Relaxed structures from a DFT study of a free-standing (-111) film of 5 cation layers cut from monoclinic (P21/c) ZrO2; bare

They can include metastable forms, forms that only their symmetry keeps from distorting, and reference structures, such as a clean host or a free molecule. Many lattices were held, and may come from another functional. Learned potentials proposed many of the starting structures, and made any amorphous part.

A film (40 O and 20 Zr atoms), relaxed in r2SCAN+rVV10:
60
Lattice="6.7597 0 0 3.2553 6.5656 0 0 0 29.1" pbc="T T F"
O 8.553 4.403 6.983
O 5.565 3.537 7.42
O 0.291 0.181 7.52
O 3.395 2.368 7.891
Zr 3.561 4.493 7.869
Zr 5.408 1.582 8.138
O 7.283 6.552 8.139
Zr 2.077 0.873 8.415
Zr 7.179 4.485 8.409
O 7.373 2.322 8.931
O 5.175 5.447 9.128
O 2.372 4.596 9.48
O 5.153 1.881 10.108
O 2.364 1.149 10.495
O 6.924 4.276 10.717
Zr 7.134 2.082 11.044
O 0.176 0.027 11.178
Zr 5.402 5.651 11.276
Zr 8.878 5.029 11.474
O 4.087 4.109 11.612
Zr 3.866 2.078 11.741
O 7.368 6.444 12.052
O 1.894 2.986 12.255
O 5.818 2.205 12.618
O 5.18 6.106 13.303
O 9.12 5.288 13.685
O 3.639 1.859 13.885
Zr 7.126 6.209 14.215
O 6.931 4.167 14.337
Zr 2.133 3.275 14.47
Zr 5.621 2.605 14.63
O 7.581 1.713 14.763
Zr 3.882 6.237 14.885
O 4.114 4.021 15.215
O 5.392 0.593 15.414
O 5.827 6.34 15.797
O 1.934 3.675 16.482
O 5.858 2.894 16.845
O 3.639 6.001 17.048
Zr 3.886 3.803 17.358
O 3.665 1.772 17.489
Zr 5.632 0.851 17.626
Zr 2.35 0.229 17.824
O 7.575 5.853 17.922
Zr 7.377 3.798 18.055
O 0.827 1.605 18.383
O 5.388 4.731 18.604
O 2.598 4.001 18.991
O 5.38 1.282 19.62
O 2.577 0.433 19.971
O 7.139 3.558 20.169
Zr 7.332 1.395 20.691
Zr 5.675 5.007 20.685
Zr 2.346 4.297 20.961
O 3.725 5.894 20.963
Zr 4.191 1.384 21.231
O 4.357 3.511 21.207
O 7.461 5.699 21.58
O 2.188 2.342 21.68
O 5.959 1.477 22.117
